Relaxed structures: Ti3RuPd4

In Ti3RuPd4, one Pd atom in 16 (next to 8 Pd, 1 Ru and 5 Ti) was replaced by Pt or Au. All runs used one cell of 32 atoms, in which the atoms and the lattice relaxed.

Ti3RuPd4 (P4/mmm), relaxed in HSE06:
{"group": "P4/mmm", "cell": {"a": 3.162, "c": 11.952}, "sites": [["Pd", "2g", 0, 0, 0.2609], ["Pd", "2h", 0.5, 0.5, 0.116], ["Ru", "1b", 0, 0, 0.5], ["Ti", "1a", 0, 0, 0], ["Ti", "2h", 0.5, 0.5, 0.3716]]}

Pt substituting for Pd (next to 8 Pd, 1 Ru and 5 Ti) in Ti3RuPd4 (P4/mmm), 1 in 16, relaxed in r2SCAN:
{"group": "I4mm", "cell": {"a": 6.365, "c": 23.757}, "sites": [["Pd", "2a", 0, 0, 0.3709], ["Pd", "2a", 0, 0, 0.6299], ["Pd", "2a", 0, 0, 0.8701], ["Pd", "4b", 0, 0.5, 0.1292], ["Pd", "4b", 0, 0.5, 0.3704], ["Pd", "8c", 0.2488, 0.2488, 0.9415], ["Pd", "8c", 0.2492, 0.2492, 0.5582], ["Pt", "2a", 0, 0, 0.1311], ["Ru", "2a", 0, 0, 0.2507], ["Ru", "2a", 0, 0, 0.7502], ["Ru", "4b", 0, 0.5, 0.25], ["Ti", "2a", 0, 0, 0.0014], ["Ti", "2a", 0, 0, 0.4993], ["Ti", "4b", 0, 0.5, 0.4995], ["Ti", "8c", 0.2498, 0.2498, 0.1852], ["Ti", "8c", 0.25, 0.25, 0.3146]]}

Pt substituting for Pd (next to 8 Pd, 1 Ru and 5 Ti) in Ti3RuPd4 (P4/mmm), 1 in 16, relaxed in PBEsol:
{"group": "I4mm", "cell": {"a": 6.338, "c": 23.473}, "sites": [["Pd", "2a", 0, 0, 0.3712], ["Pd", "2a", 0, 0, 0.6296], ["Pd", "2a", 0, 0, 0.8705], ["Pd", "4b", 0, 0.5, 0.1289], ["Pd", "4b", 0, 0.5, 0.3708], ["Pd", "8c", 0.2489, 0.2489, 0.9413], ["Pd", "8c", 0.249, 0.249, 0.5585], ["Pt", "2a", 0, 0, 0.1306], ["Ru", "2a", 0, 0, 0.2507], ["Ru", "2a", 0, 0, 0.7502], ["Ru", "4b", 0, 0.5, 0.25], ["Ti", "2a", 0, 0, 0.0012], ["Ti", "2a", 0, 0, 0.4993], ["Ti", "4b", 0, 0.5, 0.4996], ["Ti", "8c", 0.2499, 0.2499, 0.185], ["Ti", "8c", 0.25, 0.25, 0.3148]]}

Pt substituting for Pd (next to 8 Pd, 1 Ru and 5 Ti) in Ti3RuPd4 (P4/mmm), 1 in 16, relaxed in HSE06:
{"group": "I4mm", "cell": {"a": 6.327, "c": 23.903}, "sites": [["Pd", "2a", 0, 0, 0.3696], ["Pd", "2a", 0, 0, 0.6304], ["Pd", "2a", 0, 0, 0.8696], ["Pd", "4b", 0, 0.5, 0.1301], ["Pd", "4b", 0, 0.5, 0.3696], ["Pd", "8c", 0.2496, 0.2496, 0.0578], ["Pd", "8c", 0.2498, 0.2498, 0.942], ["Pt", "2a", 0, 0, 0.1321], ["Ru", "2a", 0, 0, 0.2506], ["Ru", "2a", 0, 0, 0.7502], ["Ru", "4b", 0, 0.5, 0.2501], ["Ti", "2a", 0, 0, 0.0007], ["Ti", "2a", 0, 0, 0.4999], ["Ti", "4b", 0, 0.5, 0.4996], ["Ti", "8c", 0.2499, 0.2499, 0.8141], ["Ti", "8c", 0.2499, 0.2499, 0.1856]]}

Au substituting for Pd (next to 8 Pd, 1 Ru and 5 Ti) in Ti3RuPd4 (P4/mmm), 1 in 16, relaxed in r2SCAN:
{"group": "I4mm", "cell": {"a": 6.381, "c": 23.723}, "sites": [["Au", "2a", 0, 0, 0.1254], ["Pd", "2a", 0, 0, 0.3709], ["Pd", "2a", 0, 0, 0.6304], ["Pd", "2a", 0, 0, 0.8699], ["Pd", "4b", 0, 0.5, 0.1299], ["Pd", "4b", 0, 0.5, 0.3707], ["Pd", "8c", 0.2458, 0.2458, 0.5579], ["Pd", "8c", 0.2483, 0.2483, 0.9411], ["Ru", "2a", 0, 0, 0.2495], ["Ru", "2a", 0, 0, 0.7504], ["Ru", "4b", 0, 0.5, 0.2504], ["Ti", "2a", 0, 0, 0.0008], ["Ti", "2a", 0, 0, 0.4978], ["Ti", "4b", 0, 0.5, 0.4993], ["Ti", "8c", 0.2475, 0.2475, 0.6865], ["Ti", "8c", 0.2496, 0.2496, 0.3156]]}

Au substituting for Pd (next to 8 Pd, 1 Ru and 5 Ti) in Ti3RuPd4 (P4/mmm), 1 in 16, relaxed in PBEsol:
{"group": "I4mm", "cell": {"a": 6.35, "c": 23.466}, "sites": [["Au", "2a", 0, 0, 0.1253], ["Pd", "2a", 0, 0, 0.3712], ["Pd", "2a", 0, 0, 0.6301], ["Pd", "2a", 0, 0, 0.8702], ["Pd", "4b", 0, 0.5, 0.1295], ["Pd", "4b", 0, 0.5, 0.371], ["Pd", "8c", 0.2458, 0.2458, 0.5582], ["Pd", "8c", 0.2483, 0.2483, 0.9409], ["Ru", "2a", 0, 0, 0.2495], ["Ru", "2a", 0, 0, 0.7504], ["Ru", "4b", 0, 0.5, 0.2504], ["Ti", "2a", 0, 0, 0.0007], ["Ti", "2a", 0, 0, 0.4978], ["Ti", "4b", 0, 0.5, 0.4994], ["Ti", "8c", 0.2475, 0.2475, 0.6864], ["Ti", "8c", 0.2497, 0.2497, 0.3156]]}

Au substituting for Pd (next to 8 Pd, 1 Ru and 5 Ti) in Ti3RuPd4 (P4/mmm), 1 in 16, relaxed in HSE06:
{"group": "I4mm", "cell": {"a": 6.346, "c": 23.841}, "sites": [["Au", "2a", 0, 0, 0.126], ["Pd", "2a", 0, 0, 0.37], ["Pd", "2a", 0, 0, 0.631], ["Pd", "2a", 0, 0, 0.8693], ["Pd", "4b", 0, 0.5, 0.1308], ["Pd", "4b", 0, 0.5, 0.3699], ["Pd", "8c", 0.2464, 0.2464, 0.5575], ["Pd", "8c", 0.2485, 0.2485, 0.9415], ["Ru", "2a", 0, 0, 0.2494], ["Ru", "2a", 0, 0, 0.7504], ["Ru", "4b", 0, 0.5, 0.2504], ["Ti", "2a", 0, 0, 0.0007], ["Ti", "2a", 0, 0, 0.4977], ["Ti", "4b", 0, 0.5, 0.4993], ["Ti", "8c", 0.2472, 0.2472, 0.6869], ["Ti", "8c", 0.2497, 0.2497, 0.3153]]}
